Relaxed structures from a DFT study of Li on Al's site next to Ti on Al's site in AlN (P63mc)

They can include metastable forms and reference structures, such as a clean host or a free molecule. Learned potentials proposed many of the starting structures, and made any amorphous part.

A periodic cell (Al148LiN150Ti, net moment 1 μB), relaxed in DD-r2SCAN (23.6% exact exchange):
300
Lattice="15.468 0 0 -7.734 13.3956 0 0 0 14.8518" pbc="T T T"
Al 0 1.787 0
Al 3.091 1.786 0
Al 6.186 1.784 0
Al 9.28 1.784 -0.001
Al 12.374 1.785 0
Al 1.545 4.465 0
Al 4.637 4.465 -0.001
Al 7.733 4.46 0.007
Al 0 7.145 -0.001
Al 3.09 7.146 0
Al 6.181 7.148 0.007
Al -1.546 9.825 -0.001
Al 1.545 9.824 0.001
Al 4.637 9.825 -0.001
Al -3.094 12.504 -0.001
Al -0.001 12.502 0.001
Al 3.092 12.503 0.001
Al 6.186 12.505 0
N -0.001 1.787 1.891
N 3.092 1.787 1.892
N 6.186 1.786 1.891
N 9.28 1.785 1.89
N 12.373 1.786 1.891
N -1.547 4.465 1.889
N 1.545 4.465 1.892
N 4.638 4.465 1.891
N 7.733 4.467 1.901
N 10.827 4.465 1.887
N -3.094 7.145 1.886
N -0.001 7.145 1.89
N 3.092 7.145 1.891
N 6.187 7.144 1.901
N 9.279 7.144 1.888
N -4.641 9.825 1.886
N -1.547 9.824 1.889
N 1.545 9.824 1.892
N 4.638 9.824 1.89
N 7.733 9.825 1.887
N -6.188 12.504 1.889
N -3.094 12.503 1.89
N -0.001 12.503 1.892
N 3.092 12.503 1.891
N 6.186 12.503 1.891
Al 1.545 0.893 2.476
Al 4.638 0.892 2.474
Al 7.733 0.892 2.475
Al 10.828 0.892 2.474
Al 13.921 0.894 2.475
Al -0.002 3.572 2.476
Al 3.09 3.571 2.476
Al 6.181 3.569 2.472
Al 9.285 3.569 2.471
Al 12.376 3.572 2.474
Al 4.634 6.249 2.472
Al -1.547 6.251 2.473
Al 1.543 6.251 2.474
Al 7.737 6.254 2.48
Al 10.831 6.251 2.47
Al -3.094 8.931 2.472
Al -0.002 8.931 2.475
Al 3.091 8.932 2.474
Al 6.186 8.938 2.471
Al 9.281 8.934 2.47
Al -4.642 11.611 2.473
Al -1.548 11.609 2.475
Al 1.545 11.61 2.475
Al 4.639 11.612 2.474
Al 7.734 11.612 2.474
N 1.545 0.893 4.367
N 4.637 0.892 4.365
N 7.733 0.893 4.365
N 10.827 0.892 4.364
N 13.92 0.894 4.365
N -0.002 3.572 4.367
N 3.091 3.572 4.368
N 6.181 3.569 4.365
N 9.284 3.568 4.361
N 12.374 3.572 4.363
N 4.634 6.249 4.365
N -1.547 6.25 4.362
N 1.544 6.251 4.365
N 7.736 6.253 4.391
N 10.829 6.251 4.36
N -3.095 8.931 4.36
N -0.002 8.931 4.365
N 3.092 8.931 4.365
N 6.185 8.936 4.361
N 9.281 8.933 4.36
N -4.642 11.611 4.362
N -1.548 11.609 4.365
N 1.545 11.61 4.366
N 4.639 11.611 4.364
N 7.733 11.611 4.363
Al 6.184 1.779 4.949
Al 9.282 1.78 4.949
Al 7.735 4.448 4.92
Al 3.085 7.146 4.949
Al 6.171 7.155 4.92
Al 9.3 7.156 4.942
Al 4.635 9.829 4.949
Al 3.092 12.503 4.949
Al -0.002 1.786 4.952
Al 3.091 1.784 4.951
Al 12.374 1.787 4.95
Al -1.549 4.467 4.953
Al 1.543 4.465 4.951
Al 4.635 4.463 4.951
Al 10.831 4.466 4.951
Al -3.091 7.146 4.952
Al -0.004 7.145 4.95
Al -4.638 9.826 4.952
Al -1.549 9.823 4.951
Al 1.543 9.824 4.95
Al 7.736 9.827 4.951
Al -6.188 12.502 4.953
Al -3.096 12.5 4.95
Al -0.002 12.5 4.95
Al 6.187 12.504 4.95
N -0.001 1.786 6.842
N 3.092 1.785 6.842
N 6.183 1.775 6.839
N 9.282 1.774 6.839
N 12.373 1.784 6.839
N 7.732 4.416 6.826
N -1.549 4.467 6.843
N 1.544 4.466 6.842
N 4.639 4.465 6.845
N 10.825 4.46 6.834
N -3.082 7.15 6.833
N -0.001 7.147 6.839
N 3.081 7.147 6.839
N 6.142 7.169 6.826
N 9.319 7.167 6.849
N -4.631 9.832 6.833
N -1.546 9.825 6.84
N 1.544 9.825 6.84
N 4.63 9.831 6.839
N 7.728 9.825 6.834
N -6.188 12.502 6.843
N -3.093 12.502 6.839
N -0.002 12.501 6.84
N 3.09 12.502 6.839
N 6.184 12.504 6.839
Al 1.544 0.891 7.429
Al 4.635 0.885 7.429
Al 7.733 0.886 7.428
Al 10.831 0.888 7.427
Al 13.92 0.893 7.428
Al 6.162 3.543 7.44
Al 9.308 3.546 7.435
Al -0.004 3.572 7.429
Al 3.085 3.568 7.429
Al 12.375 3.57 7.434
Al 4.602 6.246 7.44
Ti 7.726 6.247 7.419
Al -1.546 6.254 7.435
Al 1.536 6.252 7.429
Al -3.094 8.931 7.432
Al -0.003 8.931 7.427
Al 3.086 8.934 7.428
Al 6.177 8.969 7.435
Al -4.638 11.61 7.435
Al -1.549 11.608 7.427
Al 1.544 11.609 7.426
Al 4.636 11.617 7.427
Al 7.732 11.613 7.434
Al 10.869 6.242 7.481
Al 9.292 8.972 7.481
N 7.613 6.182 9.249
N 1.545 0.895 9.318
N 4.639 0.893 9.318
N 7.733 0.889 9.318
N 10.826 0.888 9.318
N 13.919 0.893 9.317
N 6.174 3.549 9.321
N 12.383 3.548 9.32
N 0 3.571 9.318
N 3.09 3.571 9.318
N 9.28 3.561 9.317
N 10.928 6.189 9.31
N -1.524 6.254 9.322
N 1.545 6.252 9.318
N 4.613 6.253 9.321
N -3.087 8.935 9.32
N 0.002 8.934 9.318
N 3.089 8.933 9.318
N 6.176 8.937 9.317
N 9.276 9.05 9.31
N -4.627 11.63 9.322
N -1.544 11.612 9.318
N 1.546 11.61 9.317
N 4.634 11.612 9.318
N 7.716 11.631 9.32
Li 9.307 7.16 9.696
Al -0.003 1.785 9.9
Al 3.091 1.783 9.901
Al 6.183 1.773 9.907
Al 9.282 1.78 9.905
Al 12.375 1.779 9.903
Al 7.729 4.442 9.895
Al -1.552 4.468 9.897
Al 1.542 4.466 9.901
Al 4.635 4.463 9.903
Al 10.838 4.475 9.896
Al -3.101 7.136 9.894
Al 0.002 7.148 9.904
Al 3.079 7.149 9.907
Al 6.163 7.153 9.895
Al -4.652 9.823 9.894
Al -1.55 9.823 9.901
Al 1.543 9.826 9.902
Al 4.634 9.829 9.905
Al 7.747 9.829 9.896
Al -6.188 12.498 9.897
Al -3.09 12.504 9.904
Al 0 12.5 9.902
Al 3.09 12.501 9.903
Al 6.181 12.508 9.903
N -0.002 1.786 11.793
N 3.093 1.787 11.794
N 6.187 1.782 11.797
N 9.279 1.784 11.796
N 12.373 1.779 11.796
N 10.831 4.448 11.798
N -1.547 4.465 11.793
N 1.546 4.466 11.794
N 4.639 4.466 11.795
N 7.729 4.457 11.786
N -3.077 7.149 11.798
N 0.007 7.148 11.796
N 3.089 7.147 11.797
N 6.177 7.145 11.786
N -4.629 9.837 11.798
N -1.543 9.827 11.795
N 1.546 9.826 11.794
N 4.636 9.824 11.796
N 7.72 9.837 11.798
N -6.189 12.504 11.793
N -3.088 12.508 11.796
N 0.001 12.503 11.794
N 3.091 12.502 11.795
N 6.18 12.507 11.796
N 9.279 7.144 12.022
Al 1.545 0.894 12.375
Al 4.639 0.893 12.379
Al 7.734 0.89 12.379
Al 10.827 0.891 12.378
Al 13.92 0.894 12.378
Al -0.001 3.572 12.375
Al 3.09 3.571 12.377
Al 6.181 3.563 12.377
Al 9.283 3.569 12.377
Al 12.38 3.562 12.374
Al 7.678 6.22 12.384
Al 10.886 6.22 12.366
Al -1.537 6.252 12.373
Al 1.545 6.251 12.379
Al 4.629 6.252 12.377
Al -3.09 8.933 12.374
Al 0 8.933 12.377
Al 3.09 8.933 12.379
Al 6.184 8.935 12.377
Al 9.281 8.998 12.366
Al -4.635 11.62 12.373
Al -1.546 11.61 12.377
Al 1.545 11.61 12.378
Al 4.637 11.611 12.378
Al 7.727 11.621 12.374
N 1.546 0.895 14.267
N 4.639 0.895 14.27
N 7.733 0.893 14.27
N 10.826 0.893 14.269
N 13.921 0.894 14.27
N 0 3.572 14.267
N 3.093 3.573 14.268
N 6.187 3.572 14.269
N 9.277 3.572 14.27
N 12.375 3.57 14.267
N 7.727 6.248 14.272
N 10.831 6.249 14.265
N -1.544 6.25 14.267
N 1.547 6.251 14.27
N 4.64 6.252 14.269
N -3.092 8.932 14.268
N 0 8.931 14.269
N 3.092 8.931 14.27
N 6.184 8.929 14.27
N 9.279 8.936 14.265
N -4.641 11.614 14.267
N -1.547 11.611 14.269
N 1.546 11.61 14.27
N 4.639 11.61 14.269
N 7.732 11.613 14.267
Al -1.546 4.465 14.85
Al 10.829 4.46 14.849
Al -3.088 7.148 14.847
Al 9.282 7.146 14.845
Al -4.636 9.828 14.847
Al 7.73 9.828 14.849
Al -6.188 12.505 14.85

A periodic cell (Al148LiN150Ti, charge -1), relaxed in DD-r2SCAN (23.6% exact exchange):
300
Lattice="15.468 0 0 -7.734 13.3956 0 0 0 14.8518" pbc="T T T"
Al -1.544 4.459 0.001
Al 1.548 4.464 -0.001
Al 4.637 4.464 -0.001
Al 7.728 4.459 0.001
Al 0.006 7.142 0
Al 3.092 7.143 0
Al 6.178 7.142 -0.001
Al 1.554 9.824 0
Al 4.63 9.824 0
Al 3.092 12.505 0
N -0.007 1.792 1.89
N 3.092 1.789 1.891
N 6.191 1.792 1.89
N 9.281 1.789 1.89
N 12.371 1.789 1.89
N -1.549 4.465 1.893
N 1.545 4.467 1.892
N 4.639 4.467 1.892
N 7.733 4.465 1.893
N 10.826 4.466 1.889
N -3.092 7.138 1.887
N 0 7.144 1.892
N 3.092 7.145 1.893
N 6.184 7.144 1.892
N 9.276 7.138 1.887
N -4.642 9.804 1.869
N -1.541 9.823 1.889
N 1.548 9.824 1.893
N 4.636 9.824 1.893
N 7.726 9.823 1.889
N -6.209 12.515 1.893
N -3.075 12.515 1.893
N 0.006 12.505 1.89
N 3.092 12.505 1.893
N 6.178 12.505 1.89
Al -4.642 11.628 2.425
Al 1.542 0.898 2.471
Al 4.643 0.898 2.471
Al 7.734 0.895 2.472
Al 10.826 0.895 2.475
Al 13.919 0.895 2.472
Al -0.001 3.572 2.475
Al 3.092 3.571 2.473
Al 6.186 3.572 2.475
Al 9.28 3.572 2.475
Al 12.373 3.572 2.475
Al -1.544 6.248 2.477
Al 7.728 6.248 2.477
Al 10.826 6.249 2.475
Al 1.547 6.25 2.476
Al 4.638 6.25 2.476
Al -3.08 8.921 2.47
Al 0.004 8.93 2.477
Al 3.092 8.93 2.478
Al 6.181 8.93 2.477
Al 9.265 8.921 2.47
Al -1.543 11.615 2.473
Al 1.547 11.612 2.475
Al 4.637 11.612 2.475
Al 7.727 11.615 2.473
N -4.642 11.607 4.331
N 1.545 0.896 4.362
N 4.64 0.896 4.362
N 7.734 0.894 4.363
N 10.826 0.894 4.366
N 13.918 0.894 4.363
N -0.002 3.574 4.366
N 3.092 3.575 4.363
N 6.186 3.574 4.366
N 9.28 3.573 4.366
N 12.372 3.573 4.366
N -1.549 6.252 4.367
N 1.545 6.252 4.367
N 4.639 6.252 4.367
N 7.733 6.252 4.367
N 10.826 6.253 4.365
N -3.095 8.93 4.355
N 0 8.93 4.366
N 3.092 8.93 4.368
N 6.185 8.93 4.366
N 9.28 8.93 4.355
N -1.545 11.608 4.362
N 1.547 11.61 4.366
N 4.638 11.61 4.366
N 7.729 11.608 4.362
Al 3.092 1.786 4.947
Al -4.642 9.831 4.943
Al -1.549 9.825 4.95
Al 7.733 9.825 4.95
Al -6.184 12.5 4.939
Al -3.1 12.5 4.939
Al -0.001 1.785 4.95
Al 6.185 1.785 4.95
Al 9.279 1.786 4.953
Al 12.374 1.786 4.953
Al -1.548 4.465 4.952
Al 1.546 4.464 4.951
Al 4.638 4.464 4.951
Al 7.732 4.465 4.952
Al 10.826 4.466 4.953
Al -3.096 7.147 4.953
Al -0.001 7.145 4.953
Al 3.092 7.144 4.953
Al 6.185 7.145 4.953
Al 9.28 7.147 4.953
Al 1.545 9.825 4.952
Al 4.639 9.825 4.952
Al -0.002 12.504 4.95
Al 3.092 12.503 4.952
Al 6.187 12.504 4.95
N -0.002 1.786 6.837
N 3.092 1.787 6.832
N 6.187 1.786 6.837
N 9.279 1.786 6.843
N 12.373 1.786 6.843
N -1.548 4.466 6.841
N 1.546 4.465 6.84
N 4.639 4.465 6.84
N 7.733 4.466 6.841
N 10.826 4.467 6.843
N -3.096 7.147 6.841
N -0.001 7.144 6.841
N 3.092 7.144 6.842
N 6.185 7.144 6.841
N 9.28 7.147 6.841
N -4.642 9.826 6.83
N -1.55 9.821 6.836
N 1.545 9.824 6.841
N 4.639 9.824 6.841
N 7.734 9.821 6.836
N -6.184 12.5 6.827
N -3.099 12.5 6.827
N -0.001 12.504 6.837
N 3.092 12.503 6.841
N 6.186 12.504 6.837
Al 1.549 0.888 7.426
Al 4.636 0.888 7.426
Al 7.729 0.892 7.43
Al 10.826 0.893 7.429
Al 13.923 0.892 7.43
Al 0 3.569 7.428
Al 3.092 3.567 7.428
Al 6.185 3.569 7.428
Al 9.279 3.572 7.429
Al 12.374 3.572 7.429
Al 1.545 6.25 7.428
Al 4.639 6.25 7.428
Al -1.549 6.253 7.428
Al 7.733 6.253 7.428
Al 10.826 6.255 7.431
Al -3.1 8.937 7.436
Al -0.004 8.932 7.427
Al 3.092 8.931 7.427
Al 6.188 8.932 7.427
Al 9.285 8.937 7.436
Al -4.642 11.609 7.447
Al -1.554 11.612 7.426
Al 1.543 11.611 7.428
Al 4.642 11.611 7.428
Al 7.739 11.612 7.426
N 1.548 0.898 9.302
N 4.637 0.898 9.302
N 7.731 0.893 9.319
N 10.826 0.894 9.318
N 13.921 0.893 9.319
N -0.001 3.572 9.315
N 3.092 3.574 9.315
N 6.185 3.572 9.315
N 9.279 3.572 9.319
N 12.373 3.572 9.319
N -1.546 6.25 9.315
N 7.731 6.25 9.315
N 1.546 6.25 9.317
N 4.638 6.25 9.317
N 10.826 6.251 9.32
N -3.093 8.931 9.32
N 0.002 8.928 9.315
N 3.092 8.929 9.316
N 6.182 8.928 9.315
N 9.277 8.931 9.32
N -4.642 11.606 9.325
N -1.543 11.606 9.302
N 1.547 11.61 9.315
N 4.638 11.61 9.315
N 7.728 11.606 9.302
Al 0.008 1.78 9.909
Al 3.092 1.777 9.904
Al 6.176 1.78 9.909
Al 9.276 1.784 9.905
Al 12.376 1.784 9.905
Al -1.545 4.464 9.903
Al 1.547 4.462 9.902
Al 4.638 4.462 9.902
Al 7.73 4.464 9.903
Al 10.826 4.466 9.905
Al -3.093 7.148 9.905
Al -0.001 7.145 9.901
Al 3.092 7.144 9.901
Al 6.185 7.145 9.901
Al 9.278 7.148 9.905
Al -1.548 9.831 9.899
Al 1.545 9.825 9.901
Al 4.639 9.825 9.901
Al 7.733 9.831 9.899
Al -6.186 12.502 9.95
Al -3.097 12.502 9.95
Al -0.009 12.499 9.909
Al 3.092 12.502 9.904
Al 6.194 12.499 9.909
Al -4.642 9.834 9.971
N -0.011 1.81 11.796
N 3.092 1.795 11.792
N 6.195 1.81 11.796
N 9.281 1.787 11.795
N 12.372 1.787 11.795
N -1.546 4.463 11.793
N 1.547 4.47 11.793
N 4.637 4.47 11.793
N 7.73 4.463 11.793
N 10.826 4.464 11.795
N -3.075 7.117 11.795
N 0.006 7.142 11.793
N 3.092 7.144 11.792
N 6.179 7.142 11.793
N 9.259 7.117 11.795
N -4.642 9.691 11.814
N -1.53 9.82 11.789
N 1.552 9.821 11.792
N 4.632 9.821 11.792
N 7.714 9.82 11.789
N 0.027 12.499 11.796
N 3.092 12.502 11.794
N 6.158 12.499 11.796
N -6.301 12.565 11.768
N -2.983 12.565 11.768
Al -3.087 8.925 12.331
Al 9.272 8.925 12.331
Li -4.642 11.63 12.322
Al 1.543 0.872 12.363
Al 4.641 0.872 12.363
Al 7.725 0.889 12.369
Al 10.826 0.892 12.374
Al 13.928 0.889 12.369
Al 0.001 3.574 12.376
Al 3.092 3.565 12.374
Al 6.184 3.574 12.376
Al 9.277 3.572 12.374
Al 12.376 3.572 12.374
Al -1.538 6.243 12.375
Al 1.549 6.25 12.376
Al 4.636 6.25 12.376
Al 7.722 6.243 12.375
Al 10.826 6.257 12.366
Al 0.004 8.932 12.372
Al 3.092 8.928 12.375
Al 6.181 8.932 12.372
Al -1.562 11.626 12.363
Al 1.55 11.608 12.377
Al 4.634 11.608 12.376
Al 7.747 11.626 12.363
N 1.541 0.908 14.272
N 4.643 0.909 14.272
N 7.735 0.896 14.268
N 10.826 0.894 14.268
N 13.918 0.896 14.268
N 0 3.577 14.271
N 3.092 3.576 14.27
N 6.185 3.577 14.271
N 9.279 3.575 14.268
N 12.374 3.575 14.268
N -1.536 6.242 14.27
N 7.72 6.242 14.27
N 1.549 6.25 14.269
N 4.635 6.25 14.269
N 10.826 6.256 14.267
N -3.031 8.906 14.258
N 0.018 8.925 14.268
N 3.092 8.927 14.268
N 6.166 8.925 14.268
N 9.216 8.906 14.258
N -1.532 11.608 14.273
N 1.552 11.607 14.272
N 4.632 11.607 14.272
N 7.716 11.608 14.273
N -4.642 11.627 14.43
Ti -4.642 9.845 14.749
Al -0.001 1.79 14.846
Al 3.092 1.785 14.845
Al 6.186 1.79 14.846
Al 9.279 1.787 14.848
Al 12.373 1.787 14.848
Al 10.826 4.464 14.848
Al -1.507 9.836 14.85
Al 7.691 9.836 14.85
Al -6.211 12.522 14.837
Al -3.073 12.522 14.837
Al 0.005 12.506 14.846
Al 6.179 12.506 14.846
Al -3.08 7.118 14.85
Al 9.264 7.118 14.85

A periodic cell (Al148LiN150Ti, charge -2, net moment 1 μB), relaxed in DD-r2SCAN (23.6% exact exchange):
300
Lattice="15.468 0 0 -7.734 13.3956 0 0 0 14.8518" pbc="T T T"
Al -1.544 4.457 0.004
Al 1.546 4.465 -0.001
Al 4.638 4.465 -0.001
Al 7.729 4.457 0.004
Al 3.092 7.144 0
Al 1.555 9.824 0.003
Al 4.63 9.824 0.003
Al 3.092 12.504 0.002
N -0.01 1.796 1.895
N 3.092 1.792 1.893
N 6.194 1.796 1.895
N 9.282 1.788 1.892
N 12.37 1.788 1.892
N -1.549 4.464 1.897
N 1.545 4.468 1.893
N 4.64 4.468 1.893
N 7.734 4.464 1.897
N 10.826 4.464 1.891
N -3.091 7.135 1.892
N 0.001 7.144 1.892
N 3.092 7.145 1.894
N 6.184 7.144 1.892
N 9.276 7.135 1.892
N -4.642 9.817 1.912
N -1.536 9.825 1.891
N 1.55 9.824 1.896
N 4.634 9.824 1.896
N 7.721 9.825 1.891
N -6.218 12.527 1.904
N -3.066 12.527 1.904
N 0.008 12.506 1.892
N 3.092 12.505 1.895
N 6.176 12.506 1.892
Al -3.105 8.941 2.448
Al 9.29 8.941 2.448
Al -4.642 11.611 2.404
Al 1.541 0.899 2.474
Al 4.643 0.899 2.474
Al 7.733 0.894 2.472
Al 10.826 0.894 2.476
Al 13.919 0.894 2.472
Al -0.002 3.575 2.477
Al 3.092 3.572 2.472
Al 6.187 3.575 2.477
Al 9.281 3.573 2.475
Al 12.372 3.573 2.475
Al -1.549 6.253 2.476
Al 1.545 6.252 2.475
Al 4.64 6.252 2.475
Al 7.734 6.253 2.476
Al 10.826 6.256 2.471
Al -0.002 8.932 2.475
Al 3.092 8.931 2.479
Al 6.187 8.932 2.475
Al -1.546 11.612 2.47
Al 1.546 11.611 2.475
Al 4.638 11.611 2.475
Al 7.731 11.612 2.47
N -4.642 11.619 4.334
N 1.544 0.902 4.366
N 4.641 0.902 4.366
N 7.735 0.895 4.365
N 10.826 0.894 4.368
N 13.918 0.895 4.365
N -0.002 3.575 4.368
N 3.092 3.578 4.364
N 6.186 3.575 4.368
N 9.28 3.572 4.367
N 12.372 3.572 4.367
N -1.547 6.251 4.368
N 1.546 6.252 4.366
N 4.638 6.252 4.366
N 7.731 6.251 4.368
N 10.826 6.251 4.366
N -3.089 8.927 4.356
N 0.002 8.93 4.366
N 3.092 8.93 4.369
N 6.182 8.93 4.366
N 9.273 8.927 4.356
N -1.543 11.609 4.365
N 1.548 11.61 4.367
N 4.637 11.61 4.367
N 7.728 11.609 4.365
Al 3.092 1.788 4.947
Al -0.002 7.146 4.95
Al 6.186 7.146 4.95
Al -3.095 7.152 4.946
Al 9.28 7.152 4.946
Al -4.642 9.833 4.918
Al -1.553 9.823 4.945
Al 7.737 9.823 4.945
Al -6.18 12.501 4.933
Al -3.103 12.501 4.933
Al -0.004 12.503 4.949
Al 6.188 12.503 4.949
Al -0.001 1.786 4.95
Al 6.186 1.786 4.95
Al 9.279 1.786 4.953
Al 12.374 1.786 4.953
Al -1.549 4.467 4.951
Al 1.546 4.466 4.951
Al 4.639 4.466 4.951
Al 7.733 4.467 4.951
Al 10.826 4.468 4.95
Al 3.092 7.144 4.952
Al 1.544 9.825 4.951
Al 4.64 9.825 4.951
Al 3.092 12.503 4.952
N -0.004 1.787 6.837
N 3.092 1.79 6.831
N 6.188 1.787 6.837
N 9.28 1.786 6.843
N 12.373 1.786 6.843
N -1.549 4.465 6.84
N 1.546 4.466 6.84
N 4.639 4.466 6.84
N 7.733 4.465 6.84
N 10.826 4.464 6.84
N -3.095 7.147 6.839
N 0 7.144 6.838
N 3.092 7.144 6.842
N 6.184 7.144 6.838
N 9.28 7.147 6.839
N -4.642 9.827 6.819
N -1.549 9.821 6.835
N 1.546 9.824 6.84
N 4.639 9.824 6.84
N 7.734 9.821 6.835
N -6.185 12.502 6.826
N -3.099 12.502 6.826
N 0.001 12.505 6.836
N 3.092 12.503 6.842
N 6.184 12.505 6.836
Al 1.549 0.888 7.423
Al 4.636 0.888 7.423
Al 7.729 0.891 7.43
Al 10.826 0.893 7.43
Al 13.923 0.891 7.43
Al -0.001 3.569 7.428
Al 3.092 3.568 7.429
Al 6.185 3.569 7.428
Al 9.279 3.572 7.428
Al 12.373 3.572 7.428
Al -1.549 6.254 7.424
Al 1.545 6.251 7.428
Al 4.64 6.251 7.428
Al 7.734 6.254 7.424
Al 10.826 6.255 7.424
Al -3.105 8.94 7.432
Al -0.005 8.932 7.424
Al 3.092 8.932 7.426
Al 6.19 8.932 7.424
Al 9.289 8.94 7.432
Al -4.642 11.605 7.444
Al -1.555 11.611 7.421
Al 1.542 11.611 7.428
Al 4.642 11.611 7.428
Al 7.739 11.611 7.421
N 1.548 0.901 9.298
N 4.636 0.901 9.298
N 7.732 0.892 9.318
N 10.826 0.893 9.319
N 13.921 0.892 9.318
N 0 3.572 9.314
N 3.092 3.575 9.316
N 6.185 3.572 9.314
N 9.279 3.57 9.317
N 12.373 3.57 9.317
N -1.544 6.248 9.309
N 7.729 6.248 9.309
N 10.826 6.247 9.309
N 1.546 6.251 9.317
N 4.638 6.251 9.317
N -3.098 8.932 9.32
N 0.003 8.927 9.31
N 3.092 8.929 9.314
N 6.182 8.927 9.31
N 9.282 8.932 9.32
N -4.642 11.602 9.327
N -1.542 11.607 9.295
N 1.546 11.61 9.315
N 4.638 11.61 9.315
N 7.726 11.607 9.295
Al 0.009 1.779 9.91
Al 3.092 1.777 9.905
Al 6.176 1.779 9.91
Al 9.276 1.783 9.906
Al 12.377 1.783 9.906
Al -1.545 4.464 9.902
Al 1.546 4.462 9.904
Al 4.639 4.462 9.904
Al 7.73 4.464 9.902
Al 10.826 4.466 9.905
Al -3.095 7.146 9.899
Al -0.003 7.145 9.902
Al 3.092 7.144 9.902
Al 6.188 7.145 9.902
Al 9.279 7.146 9.899
Al -1.55 9.831 9.896
Al 1.544 9.824 9.901
Al 4.641 9.824 9.901
Al 7.734 9.831 9.896
Al -6.188 12.503 9.945
Al -3.096 12.503 9.945
Al -0.012 12.497 9.911
Al 3.092 12.5 9.905
Al 6.196 12.497 9.911
Al -4.642 9.833 10.001
N -0.013 1.812 11.794
N 3.092 1.796 11.792
N 6.198 1.812 11.794
N 9.281 1.785 11.795
N 12.372 1.785 11.795
N -1.545 4.46 11.79
N 1.547 4.47 11.794
N 4.638 4.47 11.794
N 7.73 4.46 11.79
N 10.826 4.458 11.794
N -3.075 7.101 11.776
N 0.004 7.141 11.793
N 3.092 7.144 11.793
N 6.18 7.141 11.793
N 9.259 7.101 11.776
N -1.523 9.822 11.776
N 1.554 9.82 11.79
N 4.631 9.82 11.79
N 7.708 9.822 11.776
N 0.027 12.498 11.797
N 3.092 12.501 11.794
N 6.157 12.498 11.797
N -6.31 12.574 11.756
N -2.973 12.574 11.756
N -4.642 9.686 11.857
Li -4.642 11.665 12.343
Al 1.541 0.873 12.369
Al 4.643 0.873 12.369
Al 7.723 0.887 12.371
Al 10.826 0.89 12.375
Al 13.929 0.887 12.371
Al -0.001 3.574 12.379
Al 3.092 3.565 12.377
Al 6.185 3.574 12.379
Al 9.277 3.571 12.375
Al 12.376 3.571 12.375
Al -1.541 6.24 12.378
Al 7.726 6.24 12.378
Al 1.547 6.251 12.378
Al 4.637 6.251 12.378
Al 10.826 6.257 12.368
Al -3.068 8.906 12.352
Al 0.002 8.934 12.376
Al 3.092 8.929 12.378
Al 6.183 8.934 12.376
Al 9.253 8.906 12.352
Al -1.568 11.622 12.367
Al 1.549 11.607 12.378
Al 4.636 11.607 12.378
Al 7.752 11.622 12.367
N -2.957 8.845 14.225
N 9.141 8.845 14.226
N 1.529 0.931 14.272
N 4.656 0.931 14.272
N 7.737 0.895 14.27
N 10.826 0.892 14.269
N 13.916 0.895 14.27
N -0.002 3.579 14.272
N 3.092 3.58 14.271
N 6.186 3.579 14.272
N 9.279 3.569 14.27
N 12.373 3.569 14.27
N -1.528 6.223 14.27
N 7.713 6.223 14.27
N 10.826 6.248 14.266
N 1.55 6.25 14.27
N 4.634 6.25 14.27
N 0.033 8.926 14.268
N 3.092 8.928 14.27
N 6.152 8.926 14.268
N -1.534 11.606 14.275
N 1.554 11.608 14.273
N 4.631 11.608 14.273
N 7.719 11.606 14.275
N -4.642 11.751 14.405
Ti -4.642 9.906 14.605
Al -0.006 1.795 14.85
Al 3.092 1.784 14.844
Al 6.19 1.795 14.85
Al 9.28 1.784 14.85
Al 12.373 1.784 14.85
Al 10.826 4.466 14.848
Al -3.073 7.124 14.85
Al 0.001 7.144 14.848
Al 6.184 7.144 14.848
Al 9.257 7.124 14.85
Al -1.521 9.817 14.847
Al 7.705 9.817 14.847
Al -6.207 12.539 14.845
Al -3.076 12.539 14.845
Al 0 12.5 14.847
Al 6.185 12.5 14.847
